Relaxed point defects in Mg2TeSe (P-6m2)

Each is one defect in a periodic cell, named by the atoms that it adds and removes. Nearby atoms may have rearranged, and its site needn't be the most stable one. Unless it was free, the lattice is the bulk crystal's, which may come from another functional.

Te in place of one Mg atom (Mg23Se12Te13, charge +2), loosely relaxed in r2SCAN+rVV10:
48
Lattice="8.0265 0 -6.6503 -4.0133 6.9512 -6.6503 4.0133 6.9512 6.6503" pbc="T T T"
Te 4.008 6.936 -11.771
Mg 5.961 3.471 -8.407
Mg 4.012 6.946 -8.42
Mg 0.023 7.008 -8.408
Mg 6.067 10.358 -8.415
Te 1.998 5.795 -6.675
Te 6.031 5.784 -6.681
Te 4.044 9.278 -6.676
Te 4.022 2.328 -6.628
Te -1.934 5.743 -6.616
Te 0.025 9.283 -6.642
Te 5.956 12.718 -6.612
Mg 1.978 3.493 -4.919
Mg 5.98 3.545 -4.865
Mg 4.017 6.944 -4.93
Mg 8.028 6.91 -4.92
Mg 0.079 6.965 -4.865
Mg 5.994 10.34 -4.856
Mg 2.05 10.438 -4.917
Se 1.989 1.167 -3.303
Se 5.95 1.214 -3.295
Se 0.002 4.583 -3.284
Se 8.054 4.648 -3.293
Se 4.015 4.653 -3.342
Se -1.929 8.12 -3.31
Se 2.012 8.085 -3.338
Se 5.991 8.096 -3.334
Se 10.015 8.081 -3.304
Se 7.99 11.497 -3.29
Se 0.007 11.58 -3.304
Se 3.969 11.589 -3.285
Mg 2.127 3.495 -1.804
Mg 4.017 6.944 -1.772
Mg 7.944 7.047 -1.802
Mg 1.977 10.317 -1.797
Mg 6.039 3.531 -1.726
Mg 0.047 6.914 -1.721
Mg 5.966 10.404 -1.718
Te 0.026 2.385 0.026
Te 2.028 5.766 -0.01
Te 6.052 5.817 -0.002
Te 0.018 9.268 0.027
Te 3.998 9.263 -0.01
Mg 4.015 6.947 1.693
Mg 2.073 3.522 1.783
Mg 7.945 6.986 1.791
Mg 2.033 10.339 1.79
Mg 4.011 6.95 4.743

Te in place of one Mg atom (Mg23Se12Te13, charge +1, atomic moments summing to 0.6 μB), loosely relaxed in r2SCAN+rVV10:
48
Lattice="8.0265 0 -6.6503 -4.0133 6.9512 -6.6503 4.0133 6.9512 6.6503" pbc="T T T"
Te 4.002 6.936 -11.696
Mg 4.008 6.883 -8.46
Mg 5.961 3.453 -8.385
Mg 0.002 7.006 -8.393
Mg 6.066 10.382 -8.417
Te 2.005 5.805 -6.682
Te 6.019 5.801 -6.674
Te 4.041 9.271 -6.679
Te 4.037 2.288 -6.561
Te -1.977 5.757 -6.615
Te 5.98 12.711 -6.581
Mg 1.982 3.501 -4.926
Mg 6.052 3.518 -4.913
Mg 4.01 6.943 -4.935
Mg 8.029 6.917 -4.921
Mg 0.071 6.964 -4.886
Mg 2.049 10.439 -4.919
Mg 6.007 10.337 -4.829
Se -0.007 4.658 -3.366
Se 1.997 1.165 -3.322
Se 5.963 1.212 -3.283
Se 4.02 4.648 -3.348
Se 8.055 4.639 -3.31
Se -1.931 8.143 -3.316
Se 2.012 8.096 -3.339
Se 5.986 8.07 -3.327
Se 10.012 8.062 -3.325
Se 0.003 11.588 -3.308
Se 3.966 11.584 -3.272
Se 7.978 11.326 -3.159
Mg 2.095 3.547 -1.819
Mg 4.016 6.947 -1.773
Mg 7.975 7.046 -1.786
Mg 1.973 10.341 -1.79
Mg 6.04 3.528 -1.738
Mg 0.043 6.906 -1.731
Mg 5.998 10.351 -1.678
Te 0.038 2.488 -0.179
Te 4.044 2.343 0
Te 2.053 5.806 -0.002
Te 6.043 5.813 -0.015
Te 0.015 9.27 0.018
Te 3.987 9.266 0.004
Mg 2.027 3.511 1.733
Mg 4.029 6.95 1.722
Mg 7.951 6.959 1.803
Mg 1.991 10.362 1.811
Mg 4.016 7.004 4.806

Mg in place of one Se atom (Mg25Se11Te12, charge +2), loosely relaxed in r2SCAN+rVV10:
48
Lattice="8.0265 0 -6.6503 -4.0133 6.9512 -6.6503 4.0133 6.9512 6.6503" pbc="T T T"
Mg 3.723 6.79 -11.599
Se 1.946 8.083 -9.934
Mg 6.042 3.431 -8.379
Mg 3.766 6.798 -8.361
Mg 5.995 10.721 -8.359
Mg -0.032 6.922 -8.332
Te 6.036 5.827 -6.814
Te 4.021 9.232 -6.815
Te 4.03 2.323 -6.653
Te 2.026 5.671 -6.658
Te 8.076 2.309 -6.469
Te -2.03 5.819 -6.477
Te -0.025 9.243 -6.475
Mg 0.278 6.761 -4.952
Mg 4.048 6.932 -4.972
Mg 8.029 7.001 -4.976
Mg 5.971 10.412 -4.969
Mg 2.032 3.389 -4.857
Mg 5.992 3.518 -4.921
Mg 2.053 10.437 -4.923
Se 8.002 4.698 -3.382
Mg -1.977 8.132 -3.421
Se 2.053 8.092 -3.375
Se 6.01 8.122 -3.415
Se 7.973 11.543 -3.364
Se 0.041 4.579 -3.273
Se 4.044 4.606 -3.327
Se 10.025 8.15 -3.323
Se 3.974 11.566 -3.324
Se 2.014 1.141 -3.236
Mg 4.089 6.983 -1.798
Mg 7.962 7.012 -1.797
Mg 5.999 10.346 -1.792
Mg 2.046 3.45 -1.681
Mg 5.957 3.476 -1.73
Mg 0.257 6.813 -1.708
Mg 2.039 10.462 -1.727
Te -0.03 9.281 -0.157
Te 6.015 5.797 -0.01
Te 2.127 5.86 -0.014
Te 9.933 5.858 -0.011
Te 4.022 9.275 0.008
Mg 2.014 3.819 1.698
Mg 1.979 10.373 1.732
Mg 4.072 7.005 1.791
Mg 7.947 6.97 1.786
Se 4.022 4.688 3.369
Mg 4.013 6.992 4.968

Mg in place of one Se atom (Mg25Se11Te12, charge -2), relaxed in r2SCAN+rVV10:
48
Lattice="8.0265 0 -6.6503 -4.0133 6.9512 -6.6503 4.0133 6.9512 6.6503" pbc="T T T"
Mg 3.856 6.849 -11.411
Mg 6.003 8.074 -9.967
Mg 3.828 6.865 -8.548
Mg 6.022 10.571 -8.531
Mg 6.073 3.387 -8.397
Mg -0.051 6.969 -8.326
Te 6.011 5.803 -6.791
Te 4.015 9.281 -6.761
Te 2.017 5.749 -6.65
Te 8.025 2.296 -6.527
Te -1.987 5.777 -6.55
Te -0.001 9.275 -6.542
Mg 4.066 6.966 -4.991
Mg 7.973 6.961 -4.981
Mg 6.025 10.35 -4.978
Mg 2.007 3.4 -4.863
Mg 5.975 3.574 -4.921
Mg 2.096 10.422 -4.912
Mg 0.146 6.857 -4.773
Se 2.264 8.141 -3.355
Se 6.01 8.081 -3.392
Se 7.932 11.312 -3.355
Se 1.984 1.142 -3.265
Se 5.742 1.193 -3.298
Se 0.074 4.375 -3.313
Se 3.982 4.625 -3.329
Se 7.844 4.806 -3.348
Se 10.023 8.068 -3.331
Se 4.051 11.592 -3.328
Mg 0.177 6.878 -1.894
Mg 5.928 3.465 -1.753
Mg 4.067 6.952 -1.799
Mg 7.982 6.971 -1.795
Mg 6.018 10.351 -1.794
Mg 1.997 3.4 -1.676
Mg 2.058 10.503 -1.743
Te 0.027 9.248 -0.107
Te 2.039 5.798 -0.003
Te 6.025 5.815 -0.003
Te 10.016 5.798 -0.004
Te 4.041 9.242 -0.011
Te 8.02 9.253 -0.001
Mg 1.966 10.34 1.744
Mg 4.051 6.975 1.789
Mg 7.971 6.962 1.79
Mg 2.019 3.625 1.89
Se 4.185 4.814 3.345
Mg 4.059 6.97 4.98

Mg in place of one Se atom (Mg25Se11Te12, charge +1, atomic moments summing to 0.3 μB), relaxed in r2SCAN+rVV10:
48
Lattice="8.0265 0 -6.6503 -4.0133 6.9512 -6.6503 4.0133 6.9512 6.6503" pbc="T T T"
Mg 3.793 6.818 -11.591
Se 1.951 8.088 -9.928
Mg 6.056 3.408 -8.383
Mg 3.846 6.848 -8.376
Mg 5.92 10.695 -8.441
Mg -0.024 6.936 -8.316
Te 6.022 5.808 -6.778
Te 4.003 9.262 -6.781
Te 2.035 5.7 -6.653
Te 8.05 2.302 -6.501
Te -2.016 5.784 -6.517
Te -0.059 9.218 -6.409
Mg 4.044 6.962 -4.955
Mg 7.998 7.026 -4.99
Mg 5.989 10.413 -4.982
Mg 5.984 3.534 -4.908
Mg 0.236 6.683 -4.874
Mg 2.053 10.431 -4.911
Mg 2.035 3.377 -4.849
Mg -1.785 8.246 -3.459
Se 7.923 4.789 -3.373
Se 2.109 8.081 -3.358
Se 6.006 8.152 -3.405
Se 7.982 11.546 -3.367
Se 0.079 4.468 -3.271
Se 4.023 4.599 -3.304
Se 10.012 8.133 -3.343
Se 4.004 11.581 -3.325
Se 2.039 1.126 -3.244
Mg 0.188 6.757 -1.777
Mg 4.075 6.993 -1.787
Mg 7.951 7.023 -1.802
Mg 6.003 10.374 -1.791
Mg 2.054 3.414 -1.66
Mg 5.933 3.475 -1.711
Mg 2.033 10.467 -1.735
Te -0.063 9.261 -0.206
Te 6.015 5.814 -0.009
Te 9.958 5.841 -0.025
Te 2.084 5.854 -0.022
Te 4.036 9.266 0.009
Te 8.028 9.264 0.002
Mg 1.966 10.352 1.719
Mg 1.926 3.828 1.764
Mg 4.071 6.989 1.78
Mg 7.973 6.956 1.786
Se 4.04 4.743 3.355
Mg 4.038 6.974 4.95

Mg in place of one Se atom (Mg25Se11Te12, charge -1, atomic moments summing to 0.3 μB), relaxed in r2SCAN+rVV10:
48
Lattice="8.0265 0 -6.6503 -4.0133 6.9512 -6.6503 4.0133 6.9512 6.6503" pbc="T T T"
Mg 3.848 6.84 -11.496
Mg 3.828 6.86 -8.46
Mg 5.95 10.62 -8.528
Mg 6.073 3.391 -8.399
Mg -0.028 6.951 -8.317
Te 6.002 5.8 -6.785
Te 4.002 9.275 -6.764
Te 2.016 5.728 -6.629
Te 8.024 2.283 -6.533
Te -2.001 5.77 -6.542
Te -0.025 9.241 -6.503
Mg 4.061 6.969 -4.966
Mg 7.982 6.997 -4.993
Mg 6.02 10.384 -4.985
Mg 2.026 3.375 -4.853
Mg 5.979 3.56 -4.916
Mg 2.066 10.411 -4.911
Mg 0.152 6.777 -4.776
Se 7.851 4.829 -3.363
Se 2.23 8.112 -3.352
Se 6.013 8.131 -3.398
Se 7.957 11.434 -3.358
Se 2.029 1.117 -3.259
Se 5.859 1.158 -3.295
Se 0.095 4.364 -3.295
Se 4.008 4.603 -3.316
Mg -1.897 8.148 -3.321
Se 10.014 8.099 -3.345
Se 4.03 11.583 -3.327
Mg 0.177 6.791 -1.873
Mg 4.068 6.964 -1.789
Mg 7.966 7 -1.805
Mg 6.011 10.378 -1.793
Mg 2.033 3.389 -1.667
Mg 5.922 3.464 -1.729
Mg 2.033 10.476 -1.743
Te -0.02 9.246 -0.148
Te 2.045 5.799 -0.004
Te 6.03 5.808 -0.007
Te 9.993 5.812 -0.024
Te 4.038 9.249 -0.005
Te 8.026 9.258 -0.004
Mg 1.959 10.335 1.72
Mg 7.99 6.948 1.788
Mg 4.058 6.969 1.779
Mg 1.949 3.672 1.863
Se 4.13 4.797 3.344
Mg 4.058 6.96 4.956

Mg in place of one Se atom (Mg25Se11Te12, charge +3, atomic moments summing to 0.3 μB), loosely relaxed in r2SCAN+rVV10:
48
Lattice="8.0265 0 -6.6503 -4.0133 6.9512 -6.6503 4.0133 6.9512 6.6503" pbc="T T T"
Mg 3.462 6.672 -11.517
Se 1.932 8.095 -9.885
Mg 5.967 3.452 -8.373
Mg 3.903 6.866 -8.359
Mg 5.994 10.561 -8.363
Mg -0.016 6.917 -8.312
Te 6.056 5.818 -6.768
Te 4.014 9.233 -6.775
Te 2.088 5.665 -6.725
Te 4.032 2.301 -6.622
Te 8.067 2.315 -6.378
Te -2.013 5.819 -6.371
Te -0.014 9.254 -6.384
Mg 4.066 6.921 -4.955
Mg 8.03 7.029 -4.957
Mg 5.956 10.394 -4.954
Mg 5.954 3.519 -4.872
Mg 0.507 6.596 -4.862
Mg 2.07 10.468 -4.867
Mg 2.063 3.384 -4.838
Mg -1.998 8.116 -4.814
Se 6.007 8.112 -3.394
Se 4.038 4.606 -3.292
Se 7.997 4.703 -3.342
Se 2.064 8.089 -3.339
Se 10.028 8.142 -3.291
Se 7.968 11.531 -3.335
Se 3.97 11.566 -3.286
Se 2.007 1.144 -3.173
Se 0.036 4.567 -3.225
Se 0.019 11.649 -3.232
Mg 4.102 7.011 -1.778
Mg 7.932 7.008 -1.781
Mg 6.018 10.322 -1.778
Mg 2.049 3.473 -1.66
Mg 6.021 3.536 -1.729
Mg 0.133 6.903 -1.705
Mg 2.06 10.385 -1.725
Te 9.888 5.793 -0.087
Te 2.098 5.925 -0.079
Te -0.027 9.3 -0.122
Te 5.99 5.805 0.029
Te 4.045 9.299 0.043
Mg 2.036 4.093 1.781
Mg 4.061 7.028 1.811
Mg 7.932 6.952 1.804
Mg 1.999 10.342 1.787
Mg 3.994 6.982 4.991

Mg in place of one Se atom (Mg25Se11Te12, charge -3, atomic moments summing to 0.3 μB), loosely relaxed in r2SCAN+rVV10:
48
Lattice="8.0265 0 -6.6503 -4.0133 6.9512 -6.6503 4.0133 6.9512 6.6503" pbc="T T T"
Mg 3.891 6.858 -11.426
Mg 5.994 8.079 -9.983
Mg 3.879 6.888 -8.532
Mg 6.051 10.492 -8.512
Mg 6.072 3.389 -8.398
Mg -0.056 6.981 -8.34
Te 6.011 5.773 -6.739
Te 4.006 9.298 -6.701
Te 8.008 2.305 -6.571
Te -1.976 5.754 -6.609
Te 2.011 5.77 -6.649
Te 0.062 9.311 -6.622
Mg 4.059 6.96 -4.975
Mg 7.966 6.959 -4.967
Mg 6.03 10.344 -4.965
Mg 2.005 3.414 -4.869
Mg 5.979 3.556 -4.911
Mg 2.09 10.421 -4.902
Mg 0.093 6.92 -4.796
Se 5.991 8.067 -3.364
Se 5.75 1.169 -3.314
Se 0.058 4.392 -3.324
Se 3.948 4.628 -3.333
Se 7.852 4.786 -3.334
Se 10.008 8.036 -3.326
Se 2.232 8.132 -3.338
Se 7.915 11.33 -3.341
Se 4.056 11.596 -3.328
Mg 0.113 6.939 -1.872
Mg 5.966 3.479 -1.775
Mg 4.051 6.947 -1.786
Mg 7.985 6.962 -1.787
Mg 6.018 10.359 -1.785
Mg 2.054 10.489 -1.755
Mg 1.994 3.397 -1.69
Te 2.028 5.791 -0.006
Te 6.038 5.82 0
Te 10.023 5.784 -0.011
Te 0.083 9.286 -0.029
Te 4.053 9.254 -0.007
Te 8.024 9.254 -0.002
Mg 4.038 6.967 1.777
Mg 7.977 6.961 1.78
Mg 1.996 10.366 1.77
Mg 2.053 3.562 1.868
Se 4.16 4.796 3.328
Se 5.976 8.086 3.358
Mg 4.051 6.967 4.966

Mg in place of one Te atom (Mg25Se12Te11, charge +2), relaxed in r2SCAN+rVV10:
48
Lattice="8.0265 0 -6.6503 -4.0133 6.9512 -6.6503 4.0133 6.9512 6.6503" pbc="T T T"
Mg 4.004 7.187 -11.619
Se 6.004 8.117 -9.982
Mg 5.673 3.448 -8.597
Mg -0.016 6.875 -8.38
Mg 3.983 6.945 -8.441
Mg 6.039 10.453 -8.334
Te 6.042 5.679 -6.69
Te 2.009 5.76 -6.642
Te -2.016 5.859 -6.595
Te -0.011 9.236 -6.644
Te 4.045 9.261 -6.635
Mg 1.951 3.448 -4.957
Mg 0.02 6.912 -4.884
Mg 8.004 6.939 -4.894
Mg 3.987 6.975 -4.906
Mg 2.026 10.413 -4.871
Mg 6.032 10.446 -4.918
Mg 5.796 3.414 -4.755
Se 8.032 4.549 -3.419
Se 4.027 4.681 -3.35
Se 7.943 11.623 -3.39
Se 2.014 1.155 -3.298
Se 6.011 1.162 -3.33
Se 1.985 8.074 -3.313
Se 6.02 8.077 -3.345
Se 10.027 8.108 -3.325
Se 4 11.556 -3.314
Se -0.009 4.501 -3.2
Se 0.055 11.623 -3.247
Mg 2.308 3.425 -1.92
Mg 0.023 6.946 -1.754
Mg 8.003 6.907 -1.764
Mg 4.043 6.952 -1.773
Mg 6.002 10.412 -1.771
Mg 6.078 3.463 -1.694
Mg 2.001 10.434 -1.718
Mg -0.003 3.473 -0.072
Te 1.993 5.657 0.017
Te 6.014 5.768 0.008
Te 10.053 5.881 -0.028
Te 0.002 9.223 0.002
Te 3.998 9.212 -0.007
Te 8.041 9.228 0.01
Mg 2.002 10.419 1.687
Mg 4.031 6.923 1.794
Mg 8.037 6.876 1.756
Mg 2.299 3.458 1.941
Mg 4.012 7.146 4.962

Mg in place of one Te atom (Mg25Se12Te11, charge +4), loosely relaxed in r2SCAN+rVV10:
48
Lattice="8.0265 0 -6.6503 -4.0133 6.9512 -6.6503 4.0133 6.9512 6.6503" pbc="T T T"
Mg 3.981 6.776 -11.473
Se 1.997 8.06 -10.036
Mg 5.641 3.419 -8.566
Mg 0.002 6.836 -8.402
Mg 3.878 6.954 -8.426
Mg 6.064 10.364 -8.37
Te 5.894 5.829 -6.671
Te -0.013 9.225 -6.691
Te 4.024 9.261 -6.703
Te 4.054 2.269 -6.613
Te -2.009 5.836 -6.558
Te 1.964 5.756 -6.575
Mg 1.992 3.429 -4.908
Mg 0.011 7.03 -4.921
Mg 3.921 7.015 -4.868
Mg 8.03 7.046 -4.872
Mg 2.062 10.414 -4.899
Mg 5.992 10.407 -4.924
Mg 5.693 3.432 -4.746
Se 8.028 4.403 -3.793
Se -2.033 8.081 -3.384
Se 4.003 4.691 -3.329
Se 1.991 8.098 -3.317
Se 6.013 8.097 -3.33
Se 10.035 8.075 -3.279
Se 4.007 11.53 -3.323
Se 0.1 11.554 -3.295
Se 7.905 11.554 -3.349
Se -0.018 4.386 -2.841
Mg 2.339 3.419 -1.902
Mg 4.098 7.009 -1.78
Mg -0.016 7.051 -1.786
Mg 6.051 3.435 -1.745
Mg 8.012 7.016 -1.743
Mg 2.042 10.407 -1.722
Mg 5.961 10.409 -1.745
Te 6.075 5.761 -0.07
Te 10.05 5.842 -0.088
Mg -0.003 4.339 -0.022
Te 2.137 5.817 0.02
Te 0.014 9.245 -0.001
Te 4.025 9.249 0.062
Mg 1.974 10.358 1.719
Mg 8.029 6.835 1.758
Mg 4.135 6.95 1.783
Mg 2.377 3.426 1.903
Se 6.018 8.058 3.394
Mg 4.046 6.776 4.828

Mg in place of one Te atom (Mg25Se12Te11, charge -2), relaxed in r2SCAN+rVV10:
48
Lattice="8.0265 0 -6.6503 -4.0133 6.9512 -6.6503 4.0133 6.9512 6.6503" pbc="T T T"
Mg 4.354 6.904 -11.569
Se 4.08 4.67 -9.979
Se 1.952 8.12 -9.85
Mg 6.109 10.515 -8.509
Mg 6.149 3.777 -8.395
Mg 3.979 7.062 -8.405
Mg 0.08 7.032 -8.349
Te 4.131 2.368 -6.678
Te -1.815 5.691 -6.651
Te 6.03 6.004 -6.667
Mg 7.141 1.805 -6.642
Te 2.11 5.789 -6.628
Te 3.989 9.393 -6.639
Te 6.122 12.814 -6.629
Mg 8.138 6.977 -4.96
Mg 6.159 3.799 -4.903
Mg 0.086 7.023 -4.938
Mg 4.067 7.048 -4.898
Mg 1.901 10.451 -4.931
Mg 6.053 10.455 -4.905
Mg 2.129 3.507 -4.793
Se 0.039 4.696 -3.446
Se 4.118 4.714 -3.395
Se 2.038 8.127 -3.332
Se 6.061 8.16 -3.339
Se 0.121 11.633 -3.263
Se 4.08 11.591 -3.321
Se 8.051 4.72 -3.213
Se -1.927 8.108 -3.209
Mg 8.092 7.015 -1.78
Mg 2.118 10.418 -1.765
Mg 6.064 10.442 -1.753
Mg 5.881 3.467 -1.736
Mg 3.987 6.85 -1.732
Mg 0.11 6.988 -1.72
Mg 1.138 2.962 -1.535
Te 1.96 5.58 -0.056
Te 3.798 2.378 0.047
Te 6.055 5.814 -0.004
Te 4.113 9.179 -0.019
Te 0.049 9.356 -0.028
Mg 1.127 2.982 1.542
Mg 3.942 6.837 1.731
Mg 2.09 10.34 1.742
Mg 8.115 6.972 1.776
Se 1.988 8.058 3.193
Se 6.103 8.09 3.208
Mg 4.351 6.913 4.9

Mg in place of one Te atom (Mg25Se12Te11, charge -4), loosely relaxed in r2SCAN+rVV10:
48
Lattice="8.0265 0 -6.6503 -4.0133 6.9512 -6.6503 4.0133 6.9512 6.6503" pbc="T T T"
Mg 4.028 7.143 -11.646
Se 6.069 8.075 -9.87
Se 1.932 8.052 -9.849
Mg 6.169 3.403 -8.352
Mg 4.025 6.947 -8.412
Mg -0.012 6.957 -8.37
Mg 6.028 10.443 -8.423
Mg 7.989 2.3 -6.685
Te 3.987 2.335 -6.63
Te 2.054 5.783 -6.648
Te 6.006 5.839 -6.62
Te 0.037 9.275 -6.61
Te 4.044 9.273 -6.631
Te 6.013 12.698 -6.649
Mg 6.234 3.422 -4.986
Mg 2.026 3.466 -4.883
Mg 4.027 6.935 -4.896
Mg 8.013 6.943 -4.927
Mg -0.008 6.964 -4.933
Mg 1.985 10.425 -4.922
Mg 6.032 10.434 -4.914
Se 9.936 8.076 -3.457
Se -0.01 4.691 -3.449
Se 3.983 4.616 -3.3
Se 1.991 8.092 -3.326
Se 5.987 8.113 -3.31
Se 4.001 11.55 -3.347
Se 8.018 11.573 -3.329
Se 7.994 4.727 -3.2
Mg 2.004 10.441 -1.766
Mg 1.827 3.367 -1.668
Mg 5.985 3.458 -1.747
Mg 0.014 6.932 -1.717
Mg 3.994 6.922 -1.732
Mg 8.063 6.992 -1.718
Mg 6.053 10.432 -1.737
Te 2.037 5.836 -0.005
Te 6.016 5.789 -0.008
Te 0.014 9.304 -0.01
Te 4.044 9.285 -0.045
Te 2.047 12.706 -0.042
Mg 1.781 3.385 1.646
Mg 8.071 6.952 1.723
Mg 2.015 10.432 1.734
Mg 3.997 6.939 1.755
Se 6.083 8.031 3.199
Se 3.991 4.618 3.305
Mg 4.069 7.124 4.984

Mg in place of one Te atom (Mg25Se12Te11, charge +3, atomic moments summing to 0.3 μB), loosely relaxed in r2SCAN+rVV10:
48
Lattice="8.0265 0 -6.6503 -4.0133 6.9512 -6.6503 4.0133 6.9512 6.6503" pbc="T T T"
Mg 3.997 6.885 -11.493
Se 2.01 8.088 -10.007
Se 5.981 8.098 -10.008
Mg 5.653 3.405 -8.578
Mg 0.001 6.868 -8.387
Mg 3.933 6.964 -8.413
Mg 6.036 10.421 -8.355
Te 5.985 5.77 -6.676
Te -0.006 9.233 -6.65
Te 4.03 9.269 -6.669
Te -2.014 5.846 -6.581
Te 1.986 5.759 -6.609
Mg 1.974 3.441 -4.932
Mg 0.017 6.955 -4.884
Mg 3.95 7.001 -4.882
Mg 8.015 6.992 -4.877
Mg 2.042 10.414 -4.885
Mg 6.007 10.423 -4.917
Mg 5.793 3.417 -4.766
Se 8.033 4.523 -3.517
Se 7.926 11.581 -3.362
Se 2.001 1.129 -3.272
Se 4.028 4.679 -3.346
Se 1.994 8.089 -3.312
Se 6.012 8.094 -3.333
Se 10.042 8.086 -3.302
Se 4.002 11.547 -3.313
Se 0.062 11.578 -3.284
Se -0.012 4.471 -3.067
Mg 2.349 3.402 -1.911
Mg 8.004 6.93 -1.767
Mg -0.001 7.019 -1.769
Mg 4.077 6.978 -1.777
Mg 6.069 3.463 -1.722
Mg 2.013 10.419 -1.721
Mg 5.978 10.406 -1.75
Mg -0.005 4.001 -0.161
Te 2.052 5.749 0.012
Te 6.041 5.764 -0.022
Te 10.059 5.866 -0.044
Te 0.004 9.241 0.006
Te 4.01 9.24 0.024
Te 8.053 9.219 0.026
Mg 1.997 10.391 1.705
Mg 4.084 6.944 1.775
Mg 8.029 6.864 1.761
Mg 2.281 3.437 1.908
Mg 4.026 6.872 4.854

Mg in place of one Te atom (Mg25Se12Te11, charge +1, atomic moments summing to 0.3 μB), relaxed in r2SCAN+rVV10:
48
Lattice="8.0265 0 -6.6503 -4.0133 6.9512 -6.6503 4.0133 6.9512 6.6503" pbc="T T T"
Mg 4.01 7.392 -11.629
Se 1.973 8.108 -9.886
Se 6.012 8.102 -9.903
Mg 5.809 3.437 -8.659
Mg -0.023 6.894 -8.378
Mg 4.023 6.91 -8.428
Mg 6.039 10.491 -8.282
Te 4.108 2.294 -6.66
Te 6.103 5.606 -6.67
Te 2.04 5.773 -6.669
Te -2.063 5.906 -6.649
Te 4.036 9.252 -6.604
Mg 1.983 3.445 -5.015
Mg 0.005 6.901 -4.912
Mg 4.015 6.942 -4.904
Mg 8.003 6.911 -4.888
Mg 1.993 10.408 -4.865
Mg 6.044 10.455 -4.906
Mg 5.899 3.402 -4.676
Se -0.015 4.599 -3.4
Se 7.976 11.601 -3.381
Se 4.018 4.649 -3.336
Se 1.985 8.066 -3.318
Se 6.026 8.067 -3.339
Se 0.022 11.617 -3.257
Se 4.003 11.567 -3.312
Se 8.033 4.62 -3.245
Mg 2.169 3.407 -1.97
Mg 0.02 6.916 -1.766
Mg 4.022 6.927 -1.77
Mg 6.044 10.403 -1.776
Mg 8.029 6.907 -1.735
Mg 1.99 10.455 -1.734
Mg 6.041 3.457 -1.635
Te 3.932 2.301 0.028
Mg -0.014 3.157 -0.026
Te 1.935 5.596 -0.002
Te 6.003 5.777 0.027
Te 10.098 5.915 0.025
Te 0.008 9.222 -0.002
Te 3.999 9.207 -0.049
Mg 1.998 10.474 1.632
Mg 3.998 6.901 1.769
Mg 8.045 6.898 1.755
Mg 2.18 3.445 1.998
Se 1.989 8.089 3.248
Se 6.039 8.107 3.258
Mg 4.002 7.301 4.946

Mg in place of one Te atom (Mg25Se12Te11, charge -1, atomic moments summing to 0.3 μB), loosely relaxed in r2SCAN+rVV10:
48
Lattice="8.0265 0 -6.6503 -4.0133 6.9512 -6.6503 4.0133 6.9512 6.6503" pbc="T T T"
Mg 4.247 6.927 -11.425
Se 4.048 4.653 -9.979
Se 1.972 8.12 -9.827
Se 6.072 8.098 -9.846
Mg 6.119 3.677 -8.535
Mg 6.106 10.507 -8.482
Mg 0.058 7.014 -8.347
Mg 4.011 7.043 -8.318
Te 4.202 2.35 -6.669
Te -1.904 5.79 -6.651
Te 6.075 5.877 -6.66
Mg 7.198 1.836 -6.646
Te 2.083 5.797 -6.619
Te 4.012 9.379 -6.609
Mg 8.11 6.968 -4.961
Mg 0.067 7.024 -4.925
Mg 4.09 7.004 -4.9
Mg 1.929 10.455 -4.911
Mg 6.07 10.457 -4.902
Mg 2.123 3.506 -4.822
Mg 6.114 3.71 -4.773
Se 0.02 4.679 -3.46
Se 4.093 4.691 -3.359
Se 2.042 8.127 -3.33
Se 6.064 8.148 -3.34
Se 0.088 11.625 -3.299
Se 4.072 11.601 -3.319
Se 8.059 4.695 -3.211
Mg 8.083 7.016 -1.79
Mg 2.09 10.462 -1.762
Mg 6.075 10.452 -1.755
Mg 5.896 3.474 -1.677
Mg 4.002 6.871 -1.747
Mg 0.098 6.973 -1.733
Mg 1.264 3.039 -1.583
Te 1.937 5.613 -0.057
Te 3.818 2.35 0.048
Te 6.081 5.823 -0.005
Te 10.155 5.93 0.011
Te 4.106 9.218 -0.049
Te 0.048 9.33 -0.036
Mg 1.258 3.049 1.584
Mg 3.955 6.845 1.668
Mg 2.086 10.377 1.661
Mg 8.111 6.966 1.783
Se 1.999 8.07 3.17
Se 6.088 8.108 3.206
Mg 4.257 6.917 4.768
